Relaxed structures: Fm-3m TaN(100) on P-6m2 WC(10-10)

8 cells of TaN(100) on 9 of WC(10-10), with [010] along [0001]; the film is strained by −0.7% and −3.2% in the plane and +1.2% along its normal. The learned potential PET-MAD placed the film on the substrate, for up to three pairs of terminations. DFT then relaxed up to 6 Å on each side of the interface, with the rest of the substrate held and the rest of the film rigid, and the same atoms of each slab alone.

The interface (45 C, 48 N, 48 Ta and 45 W atoms), relaxed in r2SCAN+rVV10:
186
Lattice="8.4986 0 0 0 8.7147 0 0 0 38.4" pbc="T T F"
W 2.83 0 6.893
W 5.663 0 6.893
W 8.496 0 6.893
W 2.83 2.904 6.893
W 5.663 2.904 6.893
W 8.496 2.904 6.893
W 2.83 5.809 6.893
W 5.663 5.809 6.893
W 8.496 5.809 6.893
C 1.413 1.452 7.619
C 4.246 1.452 7.619
C 7.079 1.452 7.619
C 1.413 4.357 7.619
C 4.246 4.357 7.619
C 7.079 4.357 7.619
C 1.413 7.262 7.619
C 4.246 7.262 7.619
C 7.079 7.262 7.619
W 2.831 1.452 9.324
W 5.664 1.452 9.324
W 8.497 1.452 9.324
W 2.831 4.357 9.324
W 5.664 4.357 9.324
W 8.497 4.357 9.324
W 2.831 7.262 9.324
W 5.664 7.262 9.324
W 8.497 7.262 9.324
C 1.411 0 10.18
C 4.244 0 10.18
C 7.077 0 10.18
C 1.411 2.905 10.18
C 4.244 2.905 10.18
C 7.077 2.905 10.18
C 1.411 5.81 10.18
C 4.244 5.81 10.18
C 7.077 5.81 10.18
W 0 0 11.854
W 2.833 0 11.854
W 5.666 0 11.854
W 0 2.905 11.854
W 2.833 2.905 11.854
W 5.666 2.905 11.854
W 0 5.81 11.854
W 2.833 5.81 11.854
W 5.666 5.81 11.854
C 1.416 1.452 12.693
C 4.249 1.452 12.693
C 7.082 1.452 12.693
C 1.416 4.357 12.693
C 4.249 4.357 12.693
C 7.082 4.357 12.693
C 1.416 7.262 12.693
C 4.249 7.262 12.693
C 7.082 7.262 12.693
W -0.001 1.453 14.372
W 2.834 1.453 14.372
W 5.666 1.453 14.373
W 2.836 4.357 14.372
W 5.666 4.359 14.373
W 8.496 4.357 14.372
W 2.836 7.262 14.371
W 5.666 7.26 14.37
W 8.496 7.262 14.371
C 1.417 0.002 15.202
C 1.417 2.904 15.205
C 4.252 2.91 15.216
C 7.08 2.91 15.216
C 1.417 5.809 15.2
C 4.246 5.809 15.202
C 7.086 5.809 15.201
C 4.25 8.709 15.21
C 7.082 8.709 15.21
W 0.013 0.006 16.889
W 2.82 0.006 16.889
W 0.012 2.898 16.893
W 2.821 2.898 16.893
W 5.666 2.915 16.907
W 2.845 5.809 16.888
W 5.665 5.809 16.87
W 8.487 5.809 16.886
W 5.666 8.698 16.893
C 4.248 1.446 17.643
C 7.084 1.445 17.646
C 1.416 1.452 17.556
C 1.416 4.344 17.676
C 1.416 7.281 17.673
C 4.303 4.419 17.76
C 7.029 4.419 17.761
C 4.301 7.202 17.761
C 7.032 7.202 17.761
Ta 3.52 1.467 19.533
Ta 7.821 1.467 19.535
Ta 3.645 5.831 19.517
Ta 7.697 5.831 19.512
Ta 5.67 7.896 19.525
Ta 1.421 8.062 19.549
Ta 1.421 3.572 19.553
Ta 5.67 3.794 19.558
N 1.42 5.85 20.135
N 5.671 1.435 20.155
N 1.422 1.47 20.226
N 3.518 3.591 20.156
N 7.824 3.592 20.156
N 5.672 5.869 20.227
N 3.53 8.028 20.176
N 7.812 8.027 20.176
N 5.671 3.715 21.987
N 3.549 5.758 22.093
N 7.792 5.758 22.096
Ta 5.67 1.577 22.248
N 1.421 3.691 22.198
Ta 1.421 5.918 22.204
N 3.541 1.425 22.283
N 7.803 1.427 22.282
Ta 3.592 3.611 22.284
Ta 7.75 3.614 22.285
Ta 3.51 7.911 22.318
Ta 7.833 7.91 22.318
N 5.671 8.023 22.268
N 1.422 8.068 22.255
Ta 1.424 1.524 22.361
Ta 5.672 5.817 22.356
Ta 5.672 3.489 24.256
Ta 3.536 5.983 24.32
Ta 7.808 5.983 24.322
N 5.671 1.244 24.428
Ta 1.423 3.479 24.417
N 1.423 5.581 24.399
N 1.421 1.212 24.477
N 3.552 3.883 24.46
N 7.793 3.883 24.461
N 5.671 5.584 24.508
Ta 5.671 7.823 24.54
N 3.546 8.239 24.454
N 7.796 8.24 24.453
Ta 3.553 1.654 24.555
Ta 7.789 1.654 24.553
Ta 1.422 7.809 24.582
Ta 1.422 1.456 26.546
Ta 5.671 1.456 26.546
Ta 3.546 3.634 26.546
Ta 7.796 3.634 26.546
Ta 1.422 5.813 26.546
Ta 5.671 5.813 26.546
Ta 3.546 7.992 26.546
Ta 7.796 7.992 26.546
N 3.546 1.451 26.813
N 7.795 1.451 26.813
N 1.421 3.63 26.813
N 5.671 3.63 26.813
N 3.546 5.808 26.813
N 7.795 5.808 26.813
N 1.421 7.987 26.813
N 5.671 7.987 26.813
N 1.425 1.492 28.799
N 5.674 1.492 28.799
N 3.55 3.671 28.799
N 7.799 3.671 28.799
N 1.425 5.85 28.799
N 5.674 5.85 28.799
N 3.55 8.028 28.799
N 7.799 8.028 28.799
Ta 3.551 1.491 29.068
Ta 7.8 1.491 29.068
Ta 1.426 3.67 29.068
Ta 5.676 3.67 29.068
Ta 3.551 5.849 29.068
Ta 7.8 5.849 29.068
Ta 1.426 8.027 29.068
Ta 5.676 8.027 29.068
Ta 1.427 1.458 31.004
Ta 5.676 1.458 31.004
Ta 3.551 3.637 31.004
Ta 7.801 3.637 31.004
Ta 1.427 5.815 31.004
Ta 5.676 5.815 31.004
Ta 3.551 7.994 31.004
Ta 7.801 7.994 31.004
N 3.552 1.46 31.382
N 7.801 1.46 31.382
N 1.427 3.638 31.382
N 5.676 3.638 31.382
N 3.552 5.817 31.382
N 7.801 5.817 31.382
N 1.427 7.995 31.382
N 5.676 7.995 31.382

The strained slab of Fm-3m TaN(100) alone (48 N and 48 Ta atoms), relaxed in r2SCAN+rVV10:
96
Lattice="8.4986 0 0 0 8.7147 0 0 0 25.6" pbc="T T F"
N 1.051 1.132 6.96
N 5.3 1.132 6.96
N 3.174 3.289 6.958
N 7.423 3.289 6.959
N 1.051 5.49 6.96
N 5.3 5.49 6.96
N 3.174 7.646 6.959
N 7.423 7.646 6.958
Ta 3.175 1.102 7.385
Ta 7.425 1.102 7.385
Ta 1.049 3.32 7.387
Ta 5.298 3.32 7.387
Ta 3.175 5.46 7.385
Ta 7.425 5.46 7.385
Ta 1.049 7.678 7.387
Ta 5.298 7.677 7.388
Ta 1.05 1.032 9.293
Ta 5.299 1.032 9.293
Ta 3.174 3.384 9.294
Ta 7.424 3.384 9.294
Ta 1.05 5.389 9.293
Ta 5.299 5.389 9.293
Ta 3.174 7.741 9.294
Ta 7.424 7.741 9.294
N 3.175 1.202 9.541
N 7.424 1.202 9.541
N 1.05 3.215 9.543
N 5.299 3.216 9.543
N 3.175 5.559 9.541
N 7.424 5.559 9.541
N 1.05 7.573 9.543
N 5.299 7.573 9.543
N 1.05 1.066 11.526
N 5.299 1.066 11.526
N 3.175 3.363 11.522
N 7.424 3.363 11.523
N 1.05 5.423 11.526
N 5.299 5.423 11.526
N 3.175 7.72 11.522
N 7.424 7.721 11.522
Ta 3.175 1.2 11.844
Ta 7.424 1.2 11.844
Ta 1.05 3.233 11.84
Ta 5.299 3.233 11.84
Ta 3.175 5.558 11.844
Ta 7.424 5.558 11.844
Ta 1.05 7.591 11.84
Ta 5.299 7.591 11.84
Ta 1.049 1.091 13.789
Ta 5.298 1.091 13.789
Ta 3.173 3.27 13.789
Ta 7.423 3.27 13.789
Ta 1.049 5.449 13.789
Ta 5.298 5.449 13.789
Ta 3.173 7.628 13.789
Ta 7.423 7.628 13.789
N 3.173 1.087 14.056
N 7.422 1.087 14.056
N 1.048 3.265 14.056
N 5.298 3.265 14.056
N 3.173 5.444 14.056
N 7.422 5.444 14.056
N 1.048 7.623 14.056
N 5.298 7.623 14.056
N 1.052 1.128 16.042
N 5.301 1.128 16.042
N 3.177 3.307 16.042
N 7.426 3.307 16.042
N 1.052 5.485 16.042
N 5.301 5.485 16.042
N 3.177 7.664 16.042
N 7.426 7.664 16.042
Ta 3.178 1.127 16.311
Ta 7.427 1.127 16.311
Ta 1.053 3.306 16.311
Ta 5.302 3.306 16.311
Ta 3.178 5.484 16.311
Ta 7.427 5.484 16.311
Ta 1.053 7.663 16.311
Ta 5.302 7.663 16.311
Ta 1.054 1.094 18.248
Ta 5.303 1.094 18.248
Ta 3.178 3.272 18.248
Ta 7.428 3.272 18.248
Ta 1.054 5.451 18.248
Ta 5.303 5.451 18.248
Ta 3.178 7.63 18.248
Ta 7.428 7.63 18.248
N 3.179 1.095 18.625
N 7.428 1.095 18.625
N 1.054 3.274 18.625
N 5.303 3.274 18.625
N 3.179 5.453 18.625
N 7.428 5.453 18.625
N 1.054 7.631 18.625
N 5.303 7.631 18.625
